Relaxed structures from a DFT study of the gas-phase reaction CH3CH2SH + cyclo[NHSiH2NHSiH2] → CH3CH2SSiH2NHSiH2NH2; second reactant: a molecular model of a silazane ring of two Si, surface modeled: silicon nitride

They can include metastable forms and fragments. Learned potentials proposed many of the starting structures.

A free molecule (2 C, 12 H, 2 N, 1 S and 2 Si atoms, singlet), relaxed in ωB97X-D3(BJ):
19
pbc="F F F"
C 0.179 2.551 1.576
H -0.15 3.533 1.2
H 0.137 2.569 2.675
H 1.23 2.408 1.282
C -0.704 1.443 1.015
H -1.754 1.593 1.305
H -0.676 1.422 -0.084
S -0.268 -0.215 1.634
Si 1.372 -0.669 0.367
H 1.801 -2.011 0.837
H 2.502 0.284 0.516
N 0.867 -0.616 -1.274
H 1.482 -0.185 -1.948
Si -0.641 -1.269 -1.828
H -0.483 -1.45 -3.295
H -1.77 -0.344 -1.55
N -1.061 -2.744 -1.07
H -1.57 -2.728 -0.2
H -0.494 -3.573 -1.159
